Relaxed surfaces of TlSiAsO6 (P312)

Miller indices refer to the conventional cell with roughly a = 4.8 Å, c = 4.7 Å. A slab's termination, or an adsorbate's site, needn't be the most stable one. Unless it was free, the lattice is the bulk crystal's, which may come from another functional.

A (2-1-12) slab (7 As, 42 O, 7 Si and 7 Tl atoms), relaxed in r2SCAN+rVV10:
63
Lattice="6.7255 0 0 0 8.2945 0 0 0 26.7331" pbc="T T F"
O 6.579 0.041 7.303
O 1.725 1.634 8.014
O 1.694 6.565 7.956
Tl 3.178 0.045 8.313
As 0.1 7.004 8.432
Si 0.159 1.273 8.473
O 5.101 1.55 8.572
O 5.007 6.719 8.586
O 4.68 4.176 8.833
O 0.116 2.661 9.541
O 0.344 0.01 9.645
O 0.03 5.615 9.606
As 5.005 2.812 9.888
Si 4.995 5.483 9.908
Tl 1.683 4.145 10.017
O 3.228 2.557 10.307
O 3.248 5.706 10.265
O 3.058 0.029 10.553
O 5.284 4.172 11.102
O 5.092 6.702 11.239
O 5.076 1.572 11.273
Si 3.347 1.4 11.641
As 3.335 6.902 11.642
Tl 6.627 0.007 11.813
O 1.602 1.544 12.012
O 1.564 6.728 12.047
O 1.362 4.178 12.252
O 3.679 0.033 12.756
O 3.435 2.569 12.98
O 3.399 5.705 13.016
As 1.658 2.761 13.367
Tl 5.021 4.144 13.367
Si 1.658 5.535 13.367
O 6.642 5.705 13.717
O 6.607 2.569 13.753
O 6.362 0.033 13.977
O 1.954 4.178 14.481
O 1.713 1.544 14.721
O 1.752 6.728 14.686
Tl 3.414 0.007 14.92
Si 6.694 1.4 15.092
As 6.707 6.902 15.091
O 4.965 1.572 15.46
O 4.949 6.702 15.494
O 4.757 4.172 15.631
O 0.258 0.029 16.18
O 0.088 2.557 16.426
O 0.068 5.706 16.468
Tl 1.633 4.145 16.716
As 5.036 2.812 16.845
Si 5.047 5.483 16.825
O 2.971 0.01 17.088
O 3.285 5.615 17.127
O 3.2 2.661 17.192
O 5.361 4.176 17.9
O 5.035 6.719 18.147
O 4.94 1.55 18.161
Si 3.157 1.273 18.26
As 3.216 7.004 18.301
Tl 0.138 0.045 18.42
O 1.591 1.634 18.719
O 1.622 6.565 18.777
O 3.462 0.041 19.43

A (10-12) slab (5 As, 30 O, 5 Si and 5 Tl atoms), relaxed in r2SCAN+rVV10 with the first 15 atoms held:
45
Lattice="4.7888 0 0 0 9.5445 0 0 0 24.337" pbc="T T F"
O 1.518 5.651 10.509
Si 2.394 7.175 10.786
O 2.985 8.843 10.981
O 4.199 4.255 11.304
As 0 5.974 11.47
O 0.927 7.524 11.733
O 1.467 2.935 12.055
Tl 0 0 12.154
O 3.271 6.635 12.238
O 3.912 2.046 12.561
Si 0 3.571 12.838
O 0.59 5.239 13.033
O 1.804 0.65 13.356
As 2.394 2.37 13.522
O 3.322 3.919 13.785
O 4.379 2.189 7.111
O 0.481 5.174 7.164
As 4.517 3.758 7.796
O 1.517 0.59 7.894
Tl 0.027 7.121 8.176
O 3.047 4.354 8.317
O 3.968 9.176 8.319
Si 0.107 1.217 8.623
O 0.608 2.966 9.08
O 1.874 7.803 9.185
As 2.412 0.031 9.332
O 3.403 1.52 9.534
O 3.856 6.52 10.015
O 0.91 0.664 10.141
Tl 2.424 3.533 10.237
O 0.873 3.024 14.241
Tl 2.372 6.022 14.188
O 3.852 8.924 14.154
O 1.459 8.095 14.752
Si 2.401 0.002 14.997
O 2.95 1.7 15.13
O 4.235 6.53 15.202
As 4.715 8.308 15.728
O 0.891 0.439 15.977
O 1.683 5.164 15.961
Tl 0.037 2.496 16.209
O 3.255 8.988 16.411
Si 0.278 5.745 16.458
O 4.318 4.387 17.056
O 0.431 7.27 17.162

A (11-22) slab (7 As, 42 O, 7 Si and 7 Tl atoms), relaxed in r2SCAN+rVV10:
63
Lattice="6.7255 0 0 0 8.2945 0 0 0 25.0755" pbc="T T F"
O 5.823 8.259 7.077
O 1.422 2.496 7.363
O 5.445 2.513 7.444
O 1.383 5.827 7.438
O 5.491 5.829 7.441
O 1.27 8.261 7.622
As 0.115 1.461 7.652
Si 0.138 6.848 7.699
Tl 3.522 8.259 7.656
O 3.953 4.112 8.833
Tl 1.698 4.221 8.876
O 3.733 1.589 9.065
Si 5.067 2.772 9.134
As 5.078 5.506 9.137
O 3.685 6.707 9.124
O 6.443 6.811 9.346
O 6.411 1.527 9.355
O 6.197 4.109 9.452
O 2.223 8.267 10.538
As 3.32 1.406 10.847
O 2.003 2.63 10.775
O 2.033 5.699 10.761
O 4.706 2.599 10.882
O 4.679 5.709 10.92
Si 3.332 6.891 10.858
Tl 6.697 8.293 10.976
O 4.443 8.27 11.132
O 0.529 4.115 12.251
O 0.341 1.592 12.458
Si 1.658 2.787 12.538
Tl 5.021 4.142 12.538
As 1.658 5.504 12.538
O 0.299 6.73 12.496
O 2.974 1.592 12.618
O 3.017 6.73 12.58
O 2.787 4.115 12.825
O 5.598 8.27 13.943
Tl 3.344 8.293 14.099
As 6.721 1.406 14.229
O 5.335 2.599 14.193
O 5.363 5.709 14.156
Si 6.709 6.891 14.218
O 1.313 2.63 14.301
O 1.282 5.699 14.315
O 1.093 8.267 14.538
O 3.844 4.109 15.623
O 3.63 1.527 15.721
O 3.599 6.811 15.73
Si 4.974 2.772 15.941
As 4.963 5.506 15.939
O 6.309 1.589 16.01
O 6.356 6.707 15.952
O 6.089 4.112 16.242
Tl 1.617 4.221 16.2
As 3.2 1.461 17.423
Si 3.178 6.848 17.376
Tl 6.519 8.259 17.42
O 2.046 8.261 17.453
O 4.596 2.513 17.631
O 1.933 5.827 17.638
O 4.55 5.829 17.635
O 1.894 2.496 17.712
O 4.218 8.259 17.998

A (0001) slab (6 As, 36 O, 6 Si and 6 Tl atoms), relaxed in r2SCAN+rVV10:
54
Lattice="4.7888 0 0 0 8.2945 0 0 0 28.5667" pbc="T T F"
Tl 4.773 8.267 7.906
O 3.749 6.579 8.42
O 1.974 8.282 8.377
O 3.844 1.719 8.467
O 1.448 5.769 8.535
O 1.436 2.579 8.573
O 4.177 4.099 8.628
As 2.368 1.473 9.548
Si 0.024 2.823 9.54
As 0.011 5.447 9.502
Si 2.352 6.845 9.519
O 3.027 8.268 10.383
O 0.824 1.489 10.513
O 3.273 5.757 10.536
O 0.857 6.853 10.469
O 3.341 2.565 10.582
O 0.621 4.121 10.626
Tl 2.429 4.167 11.912
Tl 4.754 8.279 11.945
O 3.915 1.575 13.292
O 1.476 2.605 13.29
O 4.193 4.118 13.296
O 1.51 5.73 13.286
O 3.852 6.737 13.289
O 1.815 8.269 13.282
As 2.392 1.383 14.279
Si 0.01 2.766 14.281
As 0.002 5.53 14.288
Si 2.384 6.913 14.286
O 0.884 1.583 15.28
O 3.331 2.59 15.278
O 0.58 4.122 15.285
O 3.268 5.722 15.274
O 0.918 6.752 15.277
O 2.99 8.266 15.271
Tl 2.429 4.132 16.622
Tl 4.755 0.02 16.654
O 1.773 8.268 17.941
O 3.91 1.61 18.031
O 3.843 6.713 17.985
O 1.537 2.706 18.097
O 1.57 5.636 18.054
O 4.156 4.121 18.184
Si 0.042 2.698 19.048
As 0.027 5.621 19.019
Si 2.371 6.97 19.027
As 2.383 1.299 19.064
O 3.006 8.247 19.939
O 0.946 1.622 20.032
O 0.958 6.727 19.994
O 3.434 2.432 20.147
O 3.339 5.866 20.1
O 0.42 4.134 20.19
Tl 2.41 4.12 20.66

A (2-1-12) slab (10 As, 60 O, 10 Si and 10 Tl atoms), relaxed in r2SCAN+rVV10 with the first 36 atoms held:
90
Lattice="6.7255 0 0 0 8.2945 0 0 0 31.7767" pbc="T T F"
O 3.641 0.029 12.808
O 3.437 2.57 13.009
O 3.401 5.695 13.045
As 1.658 2.765 13.367
Tl 5.021 4.147 13.367
Si 1.658 5.53 13.367
O 6.604 2.57 13.724
O 6.64 5.695 13.688
O 6.4 0.029 13.925
O 1.936 4.177 14.489
O 1.696 1.548 14.726
O 1.732 6.717 14.691
Tl 3.316 0 15.048
Si 6.678 1.382 15.048
As 6.678 6.912 15.048
O 4.935 1.548 15.369
O 4.899 6.717 15.405
O 4.695 4.177 15.606
O 0.231 0.029 16.171
O 0.027 2.57 16.372
O 6.717 5.695 16.407
As 4.974 2.765 16.729
Tl 1.611 4.147 16.729
Si 4.974 5.53 16.729
O 3.194 2.57 17.086
O 3.23 5.695 17.05
O 2.99 0.029 17.287
O 5.252 4.177 17.852
O 5.012 1.548 18.089
O 5.048 6.717 18.053
Tl 6.631 0 18.41
Si 3.269 1.382 18.41
As 3.269 6.912 18.41
O 1.525 1.548 18.732
O 1.489 6.717 18.767
O 1.285 4.177 18.968
O 6.577 0.038 7.305
O 1.728 1.633 8.013
O 1.694 6.557 7.956
Tl 3.176 0.042 8.337
As 0.1 6.998 8.43
Si 0.162 1.274 8.474
O 5.105 1.545 8.587
O 5.007 6.721 8.602
O 4.68 4.174 8.85
O 0.362 0.008 9.637
O 0.122 2.658 9.55
O 0.032 5.617 9.615
As 5.008 2.808 9.904
Si 4.995 5.483 9.925
Tl 1.697 4.146 10.015
O 3.238 2.553 10.33
O 3.257 5.708 10.291
O 3.072 0.027 10.576
O 5.295 4.17 11.113
O 5.083 1.568 11.297
O 5.1 6.701 11.264
Si 3.356 1.39 11.675
As 3.345 6.91 11.68
Tl 6.647 0.005 11.778
O 1.609 1.549 12.018
O 1.571 6.72 12.053
O 1.377 4.177 12.253
O 3.55 0.029 19.524
O 3.355 2.572 19.724
O 3.318 5.696 19.759
Tl 5.004 4.152 19.999
As 1.581 2.763 20.096
Si 1.57 5.537 20.101
O 6.552 2.553 20.513
O 6.569 5.715 20.479
O 6.357 0.023 20.663
O 1.854 4.174 21.201
O 1.689 6.7 21.447
O 1.67 1.561 21.486
Tl 3.23 8.293 21.761
Si 6.657 1.335 21.852
As 6.644 6.955 21.873
O 4.564 4.155 22.14
O 4.894 1.469 22.162
O 4.805 6.805 22.227
O 0.247 0.027 22.927
O 6.645 2.574 23.174
O 6.547 5.693 23.189
As 4.826 2.85 23.346
Si 4.765 5.421 23.303
Tl 1.75 4.189 23.44
O 3.233 2.41 23.82
O 3.199 5.781 23.764
O 5.075 4.186 24.472
